Relaxed point defects in Zr3C2 (R-3m)

Each is one defect in a periodic cell, named by the atoms that it adds and removes. Nearby atoms may have rearranged, and its site needn't be the most stable one. Unless it was free, the lattice is the bulk crystal's, which may come from another functional.

Cu in place of one Zr atom (C24CuZr35, net moment 0.5 μB), relaxed in r2SCAN:
60
Lattice="5.0058 -8.6703 0 -3.3372 15.4139 8.152 -16.6861 25.0476 16.304" pbc="T T T"
Zr -1.638 2.88 5.548
Zr -3.331 5.812 5.548
Zr 1.643 2.871 5.556
Zr 0.005 5.783 5.553
Zr -1.698 8.657 5.556
Cu -4.993 8.677 5.845
C -1.662 4.821 6.725
C 1.668 4.815 6.734
C -0.002 7.707 6.734
C -1.691 10.584 6.74
C -3.304 7.695 6.754
C -5 10.632 6.754
Zr -3.337 3.854 8.146
Zr -5.001 6.765 8.131
Zr -6.653 9.627 8.131
Zr -3.346 9.628 8.145
Zr -1.665 6.743 8.161
Zr -5.004 12.527 8.161
C -4.994 8.677 9.546
C -1.658 8.671 9.573
C -6.676 11.56 9.558
C -3.331 11.569 9.573
C -8.344 14.449 9.558
C -5.007 14.45 9.562
Zr -5.008 10.607 10.757
Zr -1.647 10.609 10.759
Zr -6.687 13.48 10.756
Zr -3.331 13.491 10.762
Zr -8.335 16.371 10.757
Zr -4.999 16.381 10.762
Zr -10.005 15.412 13.697
Zr -6.643 15.398 13.699
Zr -11.678 18.31 13.697
Zr -8.324 18.315 13.698
Zr -13.362 21.186 13.701
Zr -10.01 21.23 13.699
C -10.002 17.346 14.881
C -6.649 17.333 14.879
C -11.681 20.237 14.878
C -8.337 20.257 14.879
C -13.344 23.117 14.878
C -10.029 23.111 14.896
Zr -13.343 19.266 16.303
Zr -10.009 19.271 16.296
Zr -15.016 22.164 16.303
Zr -11.674 22.161 16.301
Zr -13.344 25.048 16.296
Zr -16.681 25.05 16.304
C -13.34 21.199 17.696
C -10.005 21.2 17.703
C -15.015 24.085 17.718
C -11.671 24.087 17.703
C -16.684 26.976 17.718
C -13.353 26.972 17.707
Zr -13.333 23.12 18.898
Zr -10 23.128 18.899
Zr -15.016 26.012 18.903
Zr -11.682 26.001 18.898
Zr -16.679 28.915 18.898
Zr -13.358 28.904 18.898

Cu in place of one C atom (C23CuZr36, net moment 0.1 μB), relaxed in r2SCAN:
60
Lattice="5.0058 -8.6703 0 -3.3372 15.4139 8.152 -16.6861 25.0476 16.304" pbc="T T T"
Zr -1.675 2.897 5.527
Zr 1.662 2.899 5.524
Zr -3.334 5.771 5.527
Zr -0.006 5.777 5.535
Zr -1.664 8.661 5.524
Zr -5.003 8.672 5.566
C -1.672 4.815 6.729
C 1.673 4.817 6.725
C 0.002 7.711 6.725
C -1.679 10.591 6.728
C -3.342 7.709 6.754
C -5.006 10.592 6.754
Zr -3.326 3.86 8.147
Zr -1.662 6.742 8.13
Zr -3.285 9.664 8.123
Zr -5.004 12.53 8.13
C -4.989 14.46 9.542
C -1.623 8.66 9.555
C -6.684 11.585 9.551
C -3.324 11.605 9.555
C -8.326 14.43 9.551
Cu -5.013 8.666 10.02
Zr -1.695 10.582 10.74
Zr -6.656 13.498 10.741
Zr -3.317 13.527 10.734
Zr -4.961 16.375 10.734
Zr -5 10.9 10.88
Zr -8.078 16.231 10.88
Zr -10.01 15.398 13.681
Zr -6.669 15.405 13.694
Zr -11.693 18.314 13.681
Zr -8.316 18.32 13.694
Zr -13.356 21.19 13.678
Zr -10.016 21.204 13.694
C -10.011 17.341 14.841
C -6.667 17.335 14.899
C -11.682 20.229 14.879
C -8.344 20.24 14.899
C -13.351 23.121 14.879
C -10.003 23.126 14.919
Zr -11.678 16.379 16.276
Zr -10.013 19.266 16.288
Zr -11.693 22.15 16.285
Zr -8.344 22.098 16.279
Zr -13.35 25.047 16.288
Zr -10.064 25.076 16.279
C -13.364 21.185 17.702
C -10.044 21.155 17.705
C -15.02 24.103 17.683
C -11.73 24.076 17.705
C -16.671 26.963 17.683
C -13.347 26.975 17.704
Zr -13.387 23.111 18.89
Zr -15.002 26.02 18.88
Zr -11.669 26.001 18.886
Zr -16.714 28.873 18.89
Zr -13.352 28.916 18.886
Zr -15.296 31.63 19.03
Zr -16.688 34.679 24.439
Zr -18.357 37.571 24.439

Li in place of one Zr atom (C24LiZr35, net moment 0.4 μB), relaxed in r2SCAN:
60
Lattice="5.0058 -8.6703 0 -3.3372 15.4139 8.152 -16.6861 25.0476 16.304" pbc="T T T"
Zr -1.632 2.893 5.564
Zr 1.634 2.887 5.565
Zr -3.316 5.81 5.564
Zr 0.012 5.787 5.556
Zr -1.689 8.642 5.565
Li -5 8.674 5.722
C -1.657 4.823 6.737
C 1.673 4.823 6.738
C 0.008 7.707 6.738
C -1.694 10.582 6.733
C -3.277 7.677 6.77
C -5.001 10.664 6.77
Zr -5.002 6.77 8.123
Zr -6.65 9.623 8.123
Zr -3.354 9.624 8.131
Zr -1.655 6.738 8.169
Zr -8.339 12.526 8.154
Zr -5.003 12.538 8.169
C -4.998 8.675 9.536
C -1.662 8.671 9.571
C -6.673 11.562 9.562
C -3.333 11.566 9.571
C -8.341 14.451 9.562
C -5.003 14.452 9.565
Zr -3.325 13.491 10.75
Zr -4.997 16.386 10.75
Zr -5.008 10.602 10.752
Zr -1.659 10.602 10.751
Zr -6.679 13.485 10.764
Zr -8.34 16.373 10.752
Zr -10.003 15.414 13.698
Zr -6.652 15.386 13.712
Zr -11.676 18.311 13.698
Zr -8.325 18.314 13.703
Zr -13.367 21.184 13.705
Zr -10.025 21.228 13.712
C -9.998 17.348 14.881
C -6.648 17.333 14.878
C -11.688 20.232 14.884
C -8.336 20.258 14.878
C -13.352 23.114 14.884
C -10.062 23.092 14.915
Zr -11.672 16.382 16.301
Zr -13.345 19.266 16.304
Zr -10.009 19.275 16.299
Zr -15.017 22.162 16.304
Zr -11.686 22.154 16.313
Zr -13.341 25.046 16.299
C -13.347 21.195 17.706
C -10.007 21.199 17.705
C -15.011 24.086 17.711
C -11.673 24.086 17.705
C -16.681 26.98 17.711
C -13.346 26.976 17.703
Zr -13.34 23.122 18.904
Zr -10.002 23.126 18.898
Zr -15.01 26.015 18.887
Zr -11.677 26.002 18.896
Zr -16.68 28.908 18.904
Zr -13.355 28.908 18.896

Li in place of one C atom (C23LiZr36, net moment 2.8 μB), relaxed in r2SCAN:
60
Lattice="5.0058 -8.6703 0 -3.3372 15.4139 8.152 -16.6861 25.0476 16.304" pbc="T T T"
Zr -1.676 2.89 5.53
Zr 1.661 2.899 5.52
Zr -3.341 5.774 5.53
Zr -0.017 5.77 5.513
Zr -1.665 8.659 5.52
Zr -4.997 8.676 5.577
C -1.678 4.812 6.719
C 1.671 4.817 6.709
C 0.002 7.709 6.709
C -1.684 10.588 6.725
C -3.341 7.71 6.755
C -5.006 10.592 6.755
Zr -1.662 6.74 8.128
Zr -3.285 9.664 8.135
Zr -5.006 12.531 8.128
Zr -3.331 3.857 8.151
C -1.631 8.664 9.536
C -6.68 11.575 9.54
C -3.324 11.596 9.536
C -8.333 14.438 9.54
C -4.985 14.463 9.526
Li -5.014 8.666 10.457
Zr -1.702 10.578 10.732
Zr -6.644 13.504 10.743
Zr -3.324 13.516 10.726
Zr -4.974 16.375 10.726
Zr -5 10.935 10.894
Zr -8.048 16.214 10.894
Zr -10.009 15.403 13.651
Zr -6.663 15.405 13.675
Zr -11.688 18.312 13.651
Zr -8.322 18.316 13.672
Zr -13.356 21.19 13.667
Zr -10.014 21.209 13.675
C -10.012 17.341 14.827
C -6.662 17.332 14.893
C -11.681 20.229 14.863
C -8.344 20.246 14.893
C -13.351 23.121 14.863
C -9.999 23.128 14.91
Zr -10.012 19.268 16.279
Zr -11.694 22.149 16.277
Zr -8.345 22.102 16.292
Zr -13.348 25.047 16.279
Zr -10.061 25.074 16.292
C -13.37 21.182 17.687
C -10.04 21.162 17.686
C -15.021 24.104 17.677
C -11.722 24.076 17.686
C -16.671 26.962 17.677
C -13.347 26.976 17.696
Zr -13.375 23.104 18.884
Zr -15.003 26.019 18.87
Zr -11.66 25.994 18.887
Zr -16.714 28.887 18.884
Zr -13.354 28.927 18.887
Zr -15.325 31.614 19.035
Zr -15.017 31.792 24.414
Zr -16.684 34.681 24.429
Zr -18.354 37.574 24.429

Ca in place of one Zr atom (C24CaZr35, net moment 0.1 μB), relaxed in r2SCAN:
60
Lattice="5.0058 -8.6703 0 -3.3372 15.4139 8.152 -16.6861 25.0476 16.304" pbc="T T T"
Ca -0.002 -0.001 5.371
Zr -1.652 2.91 5.572
Zr 1.649 2.908 5.571
Zr -3.312 5.785 5.572
Zr 0.012 5.787 5.558
Zr -1.662 8.645 5.571
C 1.674 4.829 6.746
C 0.013 7.706 6.746
C -1.687 10.586 6.737
C -1.658 4.823 6.753
C -3.262 7.662 6.779
C -5.007 10.685 6.779
Zr -5.008 6.757 8.135
Zr -6.664 9.625 8.135
Zr -3.351 9.626 8.135
Zr -1.658 6.735 8.168
Zr -0.002 9.633 8.155
Zr -8.339 12.526 8.163
Zr -5.008 12.538 8.168
Zr -1.67 12.522 8.155
C -5.007 8.669 9.54
C -1.676 8.673 9.563
C -6.674 11.56 9.568
C -3.339 11.553 9.563
C -8.343 14.451 9.568
C -5.003 14.452 9.564
Zr -3.329 13.471 10.727
Zr -5.015 16.393 10.727
Zr -5.012 10.593 10.752
Zr -1.672 10.595 10.752
Zr -6.668 13.491 10.769
Zr -8.35 16.374 10.752
Zr -10.009 15.416 13.704
Zr -6.685 15.387 13.722
Zr -11.677 18.305 13.704
Zr -8.336 18.308 13.712
Zr -13.364 21.185 13.709
Zr -10.04 21.199 13.722
C -10.004 17.345 14.888
C -6.662 17.335 14.888
C -11.695 20.223 14.898
C -8.342 20.244 14.888
C -13.363 23.112 14.898
C -10.091 23.075 14.932
Zr -11.673 16.382 16.3
Zr -10.012 19.275 16.305
Zr -11.697 22.148 16.323
Zr -13.343 25.043 16.305
C -13.356 21.19 17.722
C -10.012 21.194 17.716
C -15.012 24.084 17.703
C -11.68 24.084 17.716
C -16.683 26.98 17.703
C -13.34 26.979 17.705
Zr -13.355 23.122 18.912
Zr -10.011 23.121 18.904
Zr -15 26.021 18.867
Zr -11.673 26.006 18.901
Zr -16.688 28.895 18.912
Zr -13.35 28.91 18.901

Ca in place of one C atom (C23CaZr36, net moment 3.5 μB), relaxed in r2SCAN:
60
Lattice="5.0058 -8.6703 0 -3.3372 15.4139 8.152 -16.6861 25.0476 16.304" pbc="T T T"
Zr -1.66 2.915 5.493
Zr 1.672 2.927 5.509
Zr -3.311 5.775 5.493
Zr -4.968 8.692 5.539
Zr -1.635 8.654 5.509
Zr -0.048 5.752 5.642
C -1.691 4.804 6.748
C 1.695 4.819 6.747
C -3.31 7.714 6.714
C 0.015 7.729 6.747
C -4.986 10.617 6.715
C -1.665 10.599 6.712
Zr -3.322 3.862 8.143
Zr -1.66 6.756 8.148
Zr -3.263 9.676 8.108
Zr -4.991 12.525 8.148
C -1.617 8.687 9.529
C -6.655 11.537 9.548
C -3.297 11.596 9.529
C -8.354 14.479 9.548
C -4.978 14.467 9.536
Ca -5.485 8.393 10.214
Zr -1.673 10.595 10.713
Zr -3.313 13.523 10.732
Zr -4.963 16.38 10.732
Zr -6.629 13.513 10.75
Zr -4.942 10.926 10.922
Zr -8.026 16.268 10.922
Zr -6.651 15.401 13.644
Zr -10.011 21.221 13.644
Zr -10.008 15.416 13.67
Zr -11.677 18.306 13.67
Zr -8.321 18.317 13.659
Zr -13.326 21.207 13.679
C -9.995 17.35 14.855
C -6.654 17.35 14.865
C -11.659 20.248 14.87
C -8.324 20.243 14.865
C -13.323 23.131 14.87
C -9.978 23.14 14.888
Zr -8.293 22.04 16.162
Zr -10.088 25.15 16.162
Zr -11.664 16.387 16.287
Zr -13.325 19.282 16.276
Zr -9.995 19.278 16.278
Zr -14.992 22.171 16.276
Zr -11.628 22.188 16.32
Zr -13.331 25.056 16.278
C -13.345 21.197 17.68
C -9.99 21.233 17.737
C -15.008 24.119 17.673
C -11.636 24.084 17.737
C -16.651 26.965 17.673
C -13.33 26.985 17.69
Zr -13.397 23.122 18.878
Zr -14.977 26.034 18.868
Zr -11.639 26.004 18.889
Zr -16.709 28.859 18.878
Zr -13.335 28.94 18.888
Zr -15.646 31.429 19.478

Pt in place of one Zr atom (C24PtZr35, net moment 4.2 μB), relaxed in r2SCAN:
60
Lattice="5.0058 -8.6703 0 -3.3372 15.4139 8.152 -16.6861 25.0476 16.304" pbc="T T T"
Zr 3.34 -5.787 0.009
Zr 1.664 -2.884 0.009
Zr -1.645 2.866 5.535
Zr 1.646 2.865 5.544
Zr -3.346 5.812 5.535
Zr -0.018 5.77 5.545
Pt -4.976 8.688 5.484
Zr -1.702 8.663 5.544
C -1.675 4.813 6.735
C 1.663 4.812 6.746
C -3.303 7.69 6.75
C -0.007 7.704 6.746
C -5.003 10.635 6.75
C -1.693 10.583 6.747
Zr -5.004 6.768 8.119
Zr -6.653 9.623 8.119
Zr -3.352 9.625 8.136
Zr -1.669 6.746 8.153
Zr -5.004 12.522 8.153
Zr -3.34 15.412 8.175
C -4.998 8.675 9.533
C -1.663 8.667 9.584
C -6.678 11.554 9.555
C -3.337 11.567 9.584
C -5.013 14.447 9.585
C -8.35 14.451 9.555
Zr -6.709 13.467 10.74
Zr -5.008 10.596 10.758
Zr -1.67 10.596 10.767
Zr -3.346 13.503 10.81
Zr -8.344 16.376 10.758
Zr -4.997 16.362 10.81
Zr -10.015 15.41 13.708
Zr -6.64 15.412 13.688
Zr -11.685 18.303 13.708
Zr -8.328 18.313 13.692
Zr -13.362 21.187 13.701
Zr -9.996 21.226 13.688
C -10.011 17.341 14.894
C -6.651 17.332 14.884
C -11.68 20.233 14.885
C -8.339 20.256 14.884
C -13.347 23.12 14.885
C -10.039 23.105 14.886
Zr -10.013 19.262 16.303
Zr -6.681 19.264 16.289
Zr -11.676 22.16 16.288
Zr -13.355 25.049 16.303
C -13.351 21.193 17.709
C -9.999 21.202 17.704
C -11.667 24.091 17.704
C -13.358 26.969 17.719
C -15.023 24.083 17.758
C -16.69 26.971 17.758
Zr -13.313 23.115 18.901
Zr -10 23.128 18.894
Zr -11.685 26.005 18.899
Zr -16.673 28.935 18.901
Zr -13.356 28.899 18.899
Zr -15.034 26.001 18.962

Pt in place of one C atom (C23PtZr36, net moment 0.4 μB), relaxed in r2SCAN:
60
Lattice="5.0058 -8.6703 0 -3.3372 15.4139 8.152 -16.6861 25.0476 16.304" pbc="T T T"
Zr -1.675 2.89 5.491
Zr 1.658 2.902 5.492
Zr -3.34 5.775 5.491
Zr -0.009 5.775 5.51
Zr -4.997 8.675 5.537
Zr -1.663 8.655 5.492
C -1.675 4.813 6.687
C 1.658 4.813 6.704
C -3.345 7.709 6.717
C -0.009 7.7 6.704
C -5.008 10.589 6.717
C -1.682 10.59 6.7
Zr -1.662 6.738 8.077
Zr -3.276 9.669 8.08
Zr -5.008 12.532 8.077
C -1.619 8.694 9.495
C -6.715 11.568 9.493
C -3.292 11.592 9.495
C -8.357 14.412 9.493
C -4.999 14.454 9.518
Zr -1.68 10.59 10.708
Zr -5 10.948 10.749
Zr -6.671 13.489 10.692
Zr -3.316 13.523 10.701
Zr -8.037 16.207 10.749
Zr -4.964 16.378 10.701
Pt -10.015 17.339 11.784
Zr -13.349 21.194 13.646
Zr -10.01 15.408 13.715
Zr -6.666 15.405 13.673
Zr -11.684 18.308 13.715
Zr -8.321 18.317 13.721
Zr -10.015 21.206 13.673
C -6.649 17.316 14.885
C -11.672 20.245 14.855
C -8.351 20.265 14.885
C -13.332 23.121 14.855
C -10.003 23.126 14.877
C -10.013 17.34 14.955
Zr -11.697 22.148 16.246
Zr -8.343 22.1 16.247
Zr -10.061 25.076 16.247
Zr -13.345 19.273 16.257
Zr -10.012 19.258 16.28
Zr -6.671 19.269 16.259
Zr -15.01 22.158 16.257
Zr -13.357 25.052 16.28
C -10.014 21.141 17.665
C -13.359 21.188 17.667
C -15.021 24.103 17.673
C -11.728 24.109 17.665
C -16.672 26.962 17.673
C -13.347 26.976 17.684
Zr -10.335 22.934 18.926
Zr -13.391 23.114 18.863
Zr -15.002 26.02 18.878
Zr -11.681 26.013 18.864
Zr -16.714 28.868 18.863
Zr -13.348 28.9 18.864
Zr -15.018 31.791 24.423

Cr in place of one Zr atom (C24CrZr35, net moment 4.5 μB), relaxed in r2SCAN:
60
Lattice="5.0058 -8.6703 0 -3.3372 15.4139 8.152 -16.6861 25.0476 16.304" pbc="T T T"
Zr 3.338 -5.783 0
Zr 1.666 -2.888 0
Zr -1.656 2.878 5.538
Zr 1.656 2.868 5.55
Zr -3.341 5.797 5.538
Zr -1.694 8.67 5.55
Zr -0.002 5.779 5.55
Cr -4.996 8.676 5.783
C -1.667 4.818 6.722
C 1.662 4.807 6.736
C -3.351 7.717 6.738
C -0.011 7.706 6.736
C -5.004 10.58 6.738
C -1.683 10.589 6.747
Zr -5.005 6.753 8.141
Zr -6.665 9.63 8.141
Zr -1.676 6.746 8.152
Zr -3.342 9.631 8.16
Zr -5.007 12.516 8.152
Zr -3.339 15.413 8.158
C -4.999 8.674 9.568
C -1.664 8.67 9.571
C -6.68 11.56 9.557
C -3.335 11.565 9.571
C -8.346 14.446 9.557
C -5.008 14.449 9.561
Zr -5.009 10.612 10.761
Zr -1.651 10.607 10.763
Zr -6.68 13.484 10.751
Zr -3.344 13.489 10.775
Zr -8.332 16.367 10.761
Zr -5.008 16.37 10.775
Zr -10.014 15.411 13.7
Zr -6.656 15.41 13.681
Zr -11.684 18.304 13.7
Zr -8.335 18.309 13.698
Zr -13.359 21.188 13.7
Zr -10.006 21.212 13.681
C -10.009 17.342 14.886
C -6.663 17.334 14.88
C -11.683 20.234 14.878
C -8.343 20.244 14.88
C -13.347 23.117 14.878
C -9.992 23.132 14.877
Zr -10.011 19.266 16.296
Zr -6.678 19.265 16.296
Zr -11.669 22.164 16.289
Zr -13.35 25.049 16.296
C -13.343 21.198 17.697
C -10.009 21.198 17.705
C -15.021 24.084 17.722
C -11.676 24.085 17.705
C -16.688 26.972 17.722
C -13.355 26.971 17.711
Zr -13.341 23.116 18.893
Zr -10.004 23.125 18.9
Zr -15.024 26.007 18.913
Zr -11.682 26.004 18.898
Zr -16.686 28.911 18.893
Zr -13.356 28.903 18.898

Cr in place of one C atom (C23CrZr36, net moment 2.3 μB), relaxed in r2SCAN:
60
Lattice="5.0058 -8.6703 0 -3.3372 15.4139 8.152 -16.6861 25.0476 16.304" pbc="T T T"
Zr -1.674 2.874 5.524
Zr 1.657 2.893 5.518
Zr -3.354 5.784 5.524
Zr -0.024 5.766 5.517
Zr -1.672 8.659 5.518
Zr -4.994 8.677 5.583
C -1.682 4.809 6.707
C 1.665 4.816 6.694
C -0.002 7.704 6.694
C -1.68 10.59 6.714
C -3.344 7.711 6.762
C -5.005 10.59 6.762
Zr -1.662 6.739 8.112
Zr -5.006 12.532 8.112
Zr -3.296 9.658 8.163
C -1.606 8.692 9.513
C -6.715 11.582 9.517
C -3.287 11.603 9.513
C -8.345 14.405 9.517
C -4.993 14.458 9.518
Zr -1.672 10.595 10.711
Zr -6.669 13.491 10.716
Zr -3.321 13.515 10.711
Zr -4.973 16.378 10.711
Zr -4.997 10.945 10.86
Zr -8.037 16.211 10.86
Cr -10.02 17.336 11.074
Zr -10.01 15.428 13.628
Zr -11.667 18.299 13.628
Zr -8.35 18.3 13.645
Zr -6.647 15.406 13.694
Zr -13.345 21.196 13.653
Zr -10.005 21.222 13.694
C -11.675 20.236 14.848
C -13.342 23.123 14.848
C -10.013 17.34 14.851
C -6.659 17.327 14.886
C -8.347 20.251 14.886
C -9.996 23.13 14.926
Zr -13.34 19.266 16.255
Zr -10.013 19.262 16.259
Zr -6.678 19.265 16.271
Zr -11.697 22.148 16.267
Zr -8.342 22.121 16.326
Zr -15.014 22.166 16.255
Zr -13.354 25.049 16.259
Zr -10.043 25.066 16.326
C -10.026 21.129 17.668
C -13.359 21.189 17.669
C -15.023 24.103 17.665
C -11.744 24.104 17.668
C -16.672 26.96 17.665
C -13.355 26.971 17.678
Zr -13.376 23.117 18.866
Zr -15.009 26.016 18.866
Zr -11.682 26.006 18.869
Zr -16.703 28.88 18.866
Zr -13.354 28.902 18.869
Zr -10.322 22.942 19.008
Zr -15.019 31.79 24.4
